Relaxed crystal structures

Rh2TlPb (Fm-3m), relaxed in r2SCAN:
{"group": "Fm-3m", "cell": {"a": 6.633}, "sites": [["Rh", "8c", 0.25, 0.25, 0.25], ["Tl", "4a", 0, 0, 0], ["Pb", "4b", 0.5, 0.5, 0.5]]}

YRhPdPb (F-43m), relaxed in r2SCAN:
{"group": "F-43m", "cell": {"a": 6.768}, "sites": [["Rh", "4c", 0.25, 0.25, 0.25], ["Pd", "4d", 0.75, 0.75, 0.75], ["Y", "4a", 0, 0, 0], ["Pb", "4b", 0.5, 0.5, 0.5]]}

ScRh2Pb (Fm-3m), relaxed in PBEsol:
{"group": "Fm-3m", "cell": {"a": 6.455}, "sites": [["Rh", "8c", 0.25, 0.25, 0.25], ["Sc", "4a", 0, 0, 0], ["Pb", "4b", 0.5, 0.5, 0.5]]}

ScRh2Pb (I4/mmm), relaxed in r2SCAN:
{"group": "I4/mmm", "cell": {"a": 4.361, "c": 7.178}, "sites": [["Rh", "4d", 0, 0.5, 0.25], ["Sc", "2a", 0, 0, 0], ["Pb", "2b", 0, 0, 0.5]]}

ScRhPdPb (F-43m), relaxed in PBEsol:
{"group": "F-43m", "cell": {"a": 6.523}, "sites": [["Rh", "4c", 0.25, 0.25, 0.25], ["Pd", "4d", 0.75, 0.75, 0.75], ["Sc", "4a", 0, 0, 0], ["Pb", "4b", 0.5, 0.5, 0.5]]}

Y2Rh4TlPb (R-3m), relaxed in r2SCAN:
{"group": "R-3m", "cell": {"a": 4.718, "c": 23.102}, "sites": [["Pb", "3a", 0, 0, 0], ["Tl", "3b", 0, 0, 0.5], ["Y", "6c", 0, 0, 0.2488], ["Rh", "6c", 0, 0, 0.1244], ["Rh", "6c", 0, 0, 0.3744]]}

ThRh2Pb (Fm-3m), relaxed in PBEsol:
{"group": "Fm-3m", "cell": {"a": 6.843}, "sites": [["Rh", "8c", 0.25, 0.25, 0.25], ["Th", "4a", 0, 0, 0], ["Pb", "4b", 0.5, 0.5, 0.5]]}

Sc2Rh4PbBi (P4/mmm), relaxed in PBEsol:
{"group": "P4/mmm", "cell": {"a": 4.281, "c": 7.357}, "sites": [["Pb", "1a", 0, 0, 0], ["Bi", "1d", 0.5, 0.5, 0.5], ["Sc", "1b", 0, 0, 0.5], ["Sc", "1c", 0.5, 0.5, 0], ["Rh", "4i", 0, 0.5, 0.2508]]}

ScMgRh4Pb2 (R-3m), relaxed in r2SCAN:
{"group": "R-3m", "cell": {"a": 4.564, "c": 22.327}, "sites": [["Sc", "3a", 0, 0, 0], ["Mg", "3b", 0, 0, 0.5], ["Pb", "6c", 0, 0, 0.2491], ["Rh", "6c", 0, 0, 0.1243], ["Rh", "6c", 0, 0, 0.3748]]}

ScRhPdPb (I-4m2), relaxed in PBEsol:
{"group": "I-4m2", "cell": {"a": 4.25, "c": 7.614}, "sites": [["Sc", "2a", 0, 0, 0], ["Pb", "2b", 0, 0, 0.5], ["Rh", "2c", 0, 0.5, 0.25], ["Pd", "2d", 0, 0.5, 0.75]]}

Y2Rh3PdPb2 (P-4m2), relaxed in r2SCAN:
{"group": "P-4m2", "cell": {"a": 4.754, "c": 6.753}, "sites": [["Pd", "1a", 0, 0, 0], ["Rh", "1b", 0.5, 0.5, 0], ["Rh", "1c", 0.5, 0.5, 0.5], ["Rh", "1d", 0, 0, 0.5], ["Y", "2g", 0, 0.5, 0.2516], ["Pb", "2g", 0, 0.5, 0.7497]]}

Y2Rh4PbBi (R-3m), relaxed in r2SCAN:
{"group": "R-3m", "cell": {"a": 4.748, "c": 23.29}, "sites": [["Pb", "3a", 0, 0, 0], ["Bi", "3b", 0, 0, 0.5], ["Y", "6c", 0, 0, 0.2508], ["Rh", "6c", 0, 0, 0.1247], ["Rh", "6c", 0, 0, 0.3746]]}
